Relaxed surfaces of RhNi3As4Se4 (P1)

Miller indices refer to the conventional cell with roughly a = 5.9 Å, b = 5.9 Å, c = 5.9 Å, alpha = 90.0°, beta = 90.0°, gamma = 90.0°. A slab's termination, or an adsorbate's site, needn't be the most stable one. Unless it was free, the lattice is the bulk crystal's, which may come from another functional.

A (100) slab (8 As, 6 Ni, 2 Rh and 8 Se atoms, net moment 0.7 μB), relaxed in r2SCAN with the first 12 atoms held:
24
Lattice="5.8898 0 0 -0.0211 5.893 0 0 0 24.6087" pbc="T T F"
As 5.171 3.64 10.088
As 2.24 5.191 10.077
Ni 2.952 2.977 10.795
Rh 0 5.866 10.778
Se 3.617 0.709 11.522
Se 0.708 2.286 11.522
Se 3.632 3.647 13.087
Se 0.692 5.199 13.117
Ni 2.967 0.03 13.809
Ni 0.017 2.937 13.814
As 5.194 0.73 14.497
As 2.234 2.248 14.528
Se 3.899 3.724 7.194
Se 0.956 5.118 7.164
Ni 0.158 2.993 8.012
Ni 3.08 5.862 8.009
As 5.346 0.708 8.452
As 2.377 2.251 8.467
As 5.274 3.694 16.103
As 2.367 5.251 16.1
Rh 0.121 0.094 16.61
Ni 3.061 2.985 16.58
Se 3.803 0.853 17.429
Se 0.917 2.36 17.443

A (010) slab (16 As, 12 Ni, 4 Rh and 16 Se atoms), relaxed in r2SCAN with the first 24 atoms held:
48
Lattice="5.8898 0 0 -0.0136 11.8335 0 0 0 24.6082" pbc="T T F"
As 2.233 0.741 10.118
Se 0.679 3.617 10.123
As 2.226 6.657 10.118
Se 0.672 9.534 10.123
Rh 5.883 0.039 10.793
Ni 2.932 2.924 10.846
Rh 5.876 5.955 10.793
Ni 2.925 8.841 10.846
As 5.16 2.236 11.545
Se 3.582 5.211 11.528
As 5.153 8.153 11.545
Se 3.575 11.127 11.528
As 2.2 2.203 13.063
Se 0.673 5.209 13.105
As 2.193 8.12 13.063
Se 0.666 11.126 13.105
Ni 2.924 0.019 13.797
Ni 5.872 2.916 13.753
Ni 2.917 5.935 13.797
Ni 5.865 8.833 13.753
As 5.143 0.725 14.461
Se 3.598 3.642 14.464
As 5.137 6.642 14.461
Se 3.591 9.559 14.464
Se 0.751 5.028 7.132
Se 0.745 10.945 7.132
As 2.116 1.948 7.223
As 2.109 7.865 7.223
Ni 0.066 2.842 7.98
Ni 2.881 5.818 8.026
Ni 0.059 8.759 7.98
Ni 2.875 11.735 8.026
Se 3.63 3.542 8.392
Se 3.623 9.459 8.392
As 5.204 0.607 8.45
As 5.197 6.524 8.45
As 2.219 0.626 16.098
As 2.212 6.543 16.098
Se 0.646 3.491 16.156
Se 0.64 9.408 16.156
Ni 2.942 2.834 16.573
Rh 5.785 5.842 16.572
Ni 2.935 8.751 16.573
Rh 5.779 11.759 16.572
As 4.994 2.025 17.39
Se 3.552 5.014 17.428
As 4.987 7.941 17.39
Se 3.545 10.931 17.428
